Relaxed structures: amorphous C62H17Si16N5 at 2.179 g/cm³

A learned potential made each cell by melting and quenching, and DFT then relaxed it at 0 K.

A cell of the glass, at a fixed density (C73H20N6Si19), relaxed in r2SCAN+rVV10:
118
Lattice="10.4898 0 0 0 10.4898 0 0 0 10.4898" pbc="T T T"
C 5.41 0.486 0.004
C 4.14 7.471 0.078
H 10.301 3.523 0.153
C 3.823 3.166 0.288
C 3.731 4.576 0.302
H 0.097 10.468 0.271
H 3.374 0.513 0.419
N 0.009 0.985 0.438
C 5.128 8.537 0.515
C 8.2 4.922 0.608
Si 9.36 6.447 0.666
H 6.085 8.009 0.674
H 7.143 5.138 0.8
C 3.035 6.809 1.036
N 8.802 7.975 1.027
C 2.909 1.052 1.223
C 3.027 2.476 1.181
H 6.427 2.492 1.216
C 3.154 5.359 1.274
C 5.474 0.639 1.45
C 6.093 1.744 1.938
C 10.364 5.697 2.033
Si 4.839 9.423 2.129
Si 10.302 1.185 2.201
Si 9.075 4.329 2.169
C 2.419 0.371 2.295
C 2.594 3.279 2.281
C 2.786 4.674 2.453
Si 2.232 7.644 2.539
Si 8.77 8.713 2.531
H 5.448 4.973 2.565
N 9.349 2.599 2.69
C 2.945 9.507 2.763
C 0.481 6.599 2.871
N 9.708 10.2 2.986
C 1.586 1.227 3.176
C 2.004 2.608 3.313
C 6.412 1.973 3.354
Si 6.575 8.883 3.546
C 5.774 5.075 3.608
C 2.563 5.255 3.739
Si 7.664 5.134 3.774
Si 8.209 2.205 3.973
C 2.974 6.703 3.959
Si 9.813 7.283 4.152
C 3.25 9.727 4.221
Si 5.925 0.501 4.341
Si 5.931 3.422 4.443
C 1.146 0.905 4.527
Si 4.806 6.399 4.548
C 1.757 3.126 4.586
Si 10.445 10.063 4.674
C 2.067 4.495 4.818
C 4.13 0.298 4.872
N 7.725 3.654 4.921
H 3.617 1.255 5.024
C 8.498 6.218 5.001
C 6.181 7.693 4.994
N 0.369 8.406 4.999
C 8.388 1.044 5.416
C 1.195 2.025 5.358
Si 1.911 7.602 5.361
C 3.016 9.055 5.388
H 5.084 3.143 5.623
C 7.123 0.631 5.691
C 7.362 6.975 5.834
C 9.537 0.486 6.156
Si 8.719 4.478 6.186
H 0.034 5.354 6.22
C 3.987 9.872 6.153
Si 1.518 5.488 6.293
C 4.389 6.007 6.293
Si 5.531 8.825 6.311
H 3.461 6.407 6.707
C 6.874 10.063 6.668
C 6.759 5.946 6.783
C 8.127 7.872 6.825
Si 0.161 1.82 6.9
C 8.076 9.241 6.892
C 9.259 9.924 7.14
H 3.69 10.345 7.093
C 5.389 6.09 7.182
C 9.684 3.306 7.313
H 6.311 2.093 7.63
H 1.976 5.001 7.615
C 7.692 5.273 7.614
C 9.074 7.273 7.679
C 10.26 9.362 7.935
C 8.913 5.929 8.01
C 5.551 8.218 8.036
C 6.295 10.486 7.968
H 5.631 4.009 8.131
C 6.063 1.295 8.323
H 7.331 4.515 8.305
C 10.115 8.014 8.288
C 5.224 6.938 8.401
C 0.699 1.077 8.534
C 0.858 10.11 8.476
C 10.057 3.855 8.558
C 9.912 5.246 8.742
C 5.758 9.415 8.742
C 5.024 3.981 9.015
C 1.879 9.447 9.1
C 0.522 7.4 9.182
C 5.403 1.555 9.536
C 1.737 8.083 9.52
H 2.737 10.003 9.454
C 0.263 6.048 9.586
C 4.671 6.462 9.577
C 0.331 1.668 9.723
C 4.755 2.809 9.737
C 0.273 3.159 9.719
C 4.458 5.091 9.689
H 1.313 3.516 9.769
H 1.095 5.544 10.064
C 5.418 9.659 10.055
H 8.257 4.326 10.187
C 2.726 7.509 10.289

A cell of the glass, at a fixed density (C72H20N6Si18), relaxed in r2SCAN+rVV10:
116
Lattice="10.3964 0 0 0 10.3964 0 0 0 10.3964" pbc="T T T"
Si 1.574 4.33 0.052
C 10.111 4.677 0.139
H 9.609 3.704 0.181
Si 3.944 5.226 0.227
H 9.167 8.478 0.207
C 3.73 8.746 0.285
C 9.15 0.739 0.544
C 2.44 1.856 0.749
C 2.926 0.524 1.002
H 6.388 0.801 1.039
N 9.816 1.525 1.096
C 9.489 5.677 1.057
Si 6.087 2.244 1.176
C 6.957 4.763 1.267
C 8.057 5.798 1.376
C 4.555 8.638 1.42
N 2.691 4.612 1.451
H 0.795 7.019 1.522
C 10.134 6.788 1.589
C 4.815 6.18 1.666
C 5.383 7.523 1.698
H 8.383 3.151 1.891
C 7.339 3.444 2
C 7.853 7.029 1.989
N 4.702 2.607 2.118
Si 3.051 3.009 2.077
H 0.873 9.618 2.103
C 5.845 5.259 2.186
C 9.158 7.642 2.176
C 6.669 7.805 2.259
C 3.404 0.145 2.393
C 4.56 9.673 2.388
Si 2.946 6.139 2.777
C 9.306 8.88 2.755
H 0.62 1.775 2.949
C 0.148 9.604 2.916
H 8.927 1.269 3.037
C 6.814 9.026 2.968
H 5.031 2.796 3.064
C 5.677 9.81 3.24
C 8.127 9.588 3.295
C 8.084 0.697 3.384
C 6.913 3.685 3.404
C 6.014 4.832 3.473
C 2.958 0.396 3.742
C 2.577 2.964 3.828
C 0.165 0.036 3.992
C 7.06 1.304 4.008
C 0.737 1.402 3.971
C 5.871 0.422 4.348
C 2.243 1.593 4.317
H 3.312 8.751 4.321
H 4.988 1.075 4.411
C 6.925 2.716 4.365
H 0.168 2.072 4.632
C 3.081 5.286 4.695
C 3.068 9.739 4.716
C 2.665 3.859 4.857
H 0.122 5.294 4.877
Si 4.943 5.38 4.933
N 5.211 7.028 5.125
Si 9.197 9.857 5.087
C 0.436 6.063 5.59
C 10.102 7.148 5.696
C 5.917 10.1 5.678
C 2.383 1.776 5.794
H 8.268 4.915 5.875
C 9.363 8.209 5.921
Si 5.33 8.402 5.925
Si 6.564 3.198 6.103
C 2.858 9.87 6.091
C 2.456 3.101 6.17
N 5.124 4.125 6.225
Si 2.196 5.991 6.287
Si 8.72 1.244 6.611
C 2.555 0.743 6.686
H 8.624 8.081 6.716
C 7.794 4.466 6.766
C 6.129 0.299 6.895
C 6.859 1.581 7.086
N 2.194 7.397 7.304
C 2.476 3.414 7.567
Si 9.1 3.395 7.626
C 7.375 5.669 7.645
Si 3.115 8.788 7.565
H 9.188 0.4 7.836
Si 4.769 4.84 7.773
C 6.049 6.192 7.758
C 4.96 8.57 7.764
C 2.821 4.866 7.858
C 2.509 0.964 8.092
C 5.934 7.517 8.188
C 5.629 9.942 8.153
C 8.462 6.323 8.327
C 2.362 2.306 8.556
H 4.937 0.241 8.655
Si 9.979 5.313 8.662
Si 1.314 6.874 8.729
Si 7.41 2.143 8.816
C 7.036 8.178 8.768
C 8.314 7.586 8.91
C 2.446 10.045 8.934
C 6.802 9.527 9.002
C 0.99 9.711 9.103
H 0.372 0.212 9.153
C 0.386 8.509 9.218
C 2.541 5.502 9.319
H 7.334 4.871 9.528
C 9.296 8.558 9.511
Si 8.328 10.359 9.458
C 5.202 4.249 9.59
C 6.143 3.05 9.903
C 2.166 2.605 9.98
H 3.769 7.934 9.962
C 6.605 4.456 10.199
C 3.089 9.94 10.357

A cell of the glass, at a fixed density (C73H20N6Si19), relaxed in r2SCAN+rVV10:
118
Lattice="10.4898 0 0 0 10.4898 0 0 0 10.4898" pbc="T T T"
C 9.527 6.935 0.005
C 6.04 5.26 0.058
Si 9.252 0.488 0.441
C 7.238 6.05 0.514
H 6.759 10.442 0.474
H 4.191 4.516 0.692
H 3.248 2.421 0.825
Si 9.848 2.66 0.916
H 4.865 8.787 0.893
C 6.572 2.612 1.069
Si 1.585 4.254 1.067
C 7.51 0.295 1.192
C 5.139 4.756 1.185
C 9.702 7.223 1.408
Si 0.68 10.019 1.439
H 3.459 9.6 1.575
C 2.651 2.799 1.663
C 4.172 8.789 1.743
C 7.15 1.609 1.787
C 5.611 3.447 1.78
C 7.283 6.557 1.834
Si 3.378 7.095 1.876
H 7.631 10.008 1.956
Si 1.221 1.685 2.201
C 4.866 5.849 2.242
C 8.54 7.081 2.278
N 0.794 4.694 2.633
H 4.762 9.008 2.64
Si 9.734 4.052 2.675
C 6.139 6.505 2.714
Si 0.497 7.984 2.679
C 4.884 2.769 2.762
C 3.464 2.916 2.93
H 4.471 5.305 3.099
H 9.596 1.61 3.151
C 7.037 1.751 3.301
C 2.037 7.111 3.276
C 5.563 1.689 3.482
C 8.661 7.333 3.699
C 9.247 0.99 3.966
C 1.574 1.942 3.989
C 7.886 0.822 4.084
N 8.936 4.088 4.125
Si 1.46 5.378 4.088
C 6.259 6.878 4.068
C 2.812 2.629 4.152
C 9.94 7.66 4.234
H 4.013 0.513 4.333
C 5.074 0.725 4.306
Si 7.384 3.347 4.378
H 6.239 4.251 4.365
H 3.165 8.707 4.431
C 7.597 7.087 4.585
C 2.727 7.713 4.574
C 3.73 6.604 4.834
C 10.122 0.676 5.008
C 1.013 1.232 5.048
C 3.07 5.409 4.965
C 5.177 6.627 5.026
C 7.341 0.146 5.19
C 5.919 0.088 5.294
C 3.434 2.998 5.481
N 0.609 4.489 5.564
C 10.254 7.49 5.614
Si 9.547 3.763 5.847
C 3.542 4.406 5.872
N 7.926 3.003 5.988
C 7.91 6.843 5.961
C 1.805 0.771 6.107
C 5.584 5.901 6.137
C 9.647 10.41 6.096
Si 1.551 7.592 6.227
C 8.229 10.146 6.217
C 3.208 0.807 6.365
C 3.866 2.098 6.423
C 5.347 9.99 6.435
C 4.774 4.799 6.617
C 9.232 7.032 6.553
C 6.906 6.124 6.655
C 3.934 10.113 6.741
Si 1.723 4.515 6.963
Si 0.672 10.305 7.158
C 7.612 9.466 7.282
C 5.362 3.888 7.438
C 6.214 9.318 7.363
C 4.877 2.507 7.463
C 1.836 8.926 7.486
C 3.328 9.139 7.53
C 1.869 6.253 7.628
Si 7.877 2.975 7.705
N 9.593 3.366 7.694
H 2.967 6.353 7.705
C 7.178 5.604 7.906
C 9.329 6.801 8.022
H 8.22 9.032 8.07
C 6.566 4.325 8.24
C 5.515 1.623 8.3
C 4.201 8.412 8.387
C 5.571 8.576 8.388
H 5.098 0.643 8.475
Si 0.526 3.101 8.706
C 8.223 6.19 8.663
C 6.86 1.872 8.955
C 1.328 6.629 9.046
Si 0.443 0.665 9.243
H 7.299 0.912 9.217
C 10.315 7.124 9.164
H 3.771 7.783 9.158
H 6.177 8.095 9.153
Si 1.223 8.494 9.161
H 3.575 5.586 9.648
C 6.432 4.1 9.689
H 5.436 5.929 9.91
C 6.659 2.845 10.129
C 8.287 6.316 10.111
C 1.426 9.879 10.257
N 0.388 3.683 10.392
Si 2.42 6.068 10.451

A cell of the glass, at a fixed density (C73H20N6Si19), relaxed in r2SCAN+rVV10:
118
Lattice="10.4898 0 0 0 10.4898 0 0 0 10.4898" pbc="T T T"
C 3.037 1.138 0.067
H 5.425 3.425 0.147
C 8.775 2.889 0.157
H 5.067 1.584 0.49
C 0.628 1.395 0.56
C 1.822 0.665 0.698
C 6.392 3.561 0.656
C 2.196 7.526 0.725
H 3.319 3.76 0.754
C 4.188 1.111 0.897
C 8.626 7.117 0.947
C 8.78 1.905 1.158
H 1.669 4.211 1.195
C 9.915 6.575 1.218
C 2.566 8.672 1.349
C 9.959 1.139 1.369
C 2.722 4.353 1.441
Si 3.13 6.142 1.515
N 4.834 6.49 1.461
Si 5.384 8.237 1.662
C 1.908 10.059 1.701
C 6.488 2.562 1.801
Si 6.019 5.197 1.763
C 7.609 1.717 1.986
C 4.085 0.884 2.321
C 3.738 8.856 2.271
Si 7.607 6.749 2.428
C 10.093 0.256 2.5
H 2.873 3.969 2.454
C 0.731 9.899 2.609
H 10.186 4.286 2.725
C 3.251 10.256 2.735
C 5.46 2.789 2.819
N 6.721 8.242 2.813
Si 10.21 5.768 2.897
C 5.331 4.129 3.146
C 7.844 0.907 3.15
N 2.471 6.473 3.151
C 4.553 1.77 3.329
H 7.752 4.175 3.388
C 9.139 0.401 3.544
C 0.839 9.068 3.733
C 1.33 6.23 3.788
Si 3.465 7.766 3.841
C 8.582 6.115 3.975
C 7.001 0.673 4.214
H 10.408 8.759 4.222
C 2.918 10.143 4.161
H 5.954 0.805 4.262
C 8.083 4.715 4.271
C 4.843 4.631 4.37
C 2.07 8.96 4.493
H 1.667 3.374 4.641
Si 6.715 8.11 4.566
C 4.164 1.639 4.725
H 1.117 1.685 4.713
Si 5.155 6.415 4.704
H 10.433 2.998 4.935
C 9.109 0.135 4.982
C 3.439 0.453 5.11
C 0.97 2.685 5.123
C 8.255 7.159 5.07
H 7.429 3.06 5.344
C 7.74 0.352 5.366
C 7.977 4.001 5.425
C 4.401 4.003 5.559
Si 1.534 6.373 5.723
C 4.354 2.602 5.808
C 1.926 8.457 5.924
C 5.65 9.043 5.936
C 4.429 8.252 6.075
H 1.163 2.683 6.201
C 8.648 7.093 6.395
C 4.825 6.777 6.494
Si 9.985 10.153 6.483
C 5.729 10.407 6.535
C 3.304 10.468 6.545
C 6.979 0.501 6.579
C 8.666 4.265 6.648
C 3.252 8.914 6.647
Si 3.612 5.284 6.724
Si 9.917 5.706 6.743
C 0.794 8.929 6.797
H 2.394 0.369 7.02
C 4.285 2.057 7.179
C 4.525 0.536 7.274
Si 6.174 7.679 7.44
C 7.989 7.758 7.51
C 8.584 3.671 7.896
N 9.277 0.035 7.95
C 0.792 8.248 7.997
H 6.538 3.006 8.13
Si 2.033 6.832 8.099
C 3.191 4.143 8.157
H 4.514 0.269 8.339
Si 7.753 0.837 8.275
C 3.705 2.737 8.276
C 10.416 5.183 8.448
C 7.506 2.815 8.616
Si 3.597 8.411 8.555
C 9.693 4.087 8.79
N 5.313 8.21 8.841
Si 8.709 8.841 8.919
C 2.081 4.278 8.988
C 1.212 5.517 9.135
C 0.062 8.371 9.265
C 2.943 2.12 9.43
H 3.083 9.535 9.353
N 7.344 10.046 9.395
C 1.812 2.957 9.552
H 0.385 9.284 9.802
H 7.752 4.55 9.856
C 9.917 3.226 9.953
C 7.535 3.506 10.108
Si 6.413 8.773 10.127
C 0.634 2.551 10.205
Si 0.647 6.939 10.411
C 8.009 7.798 10.378
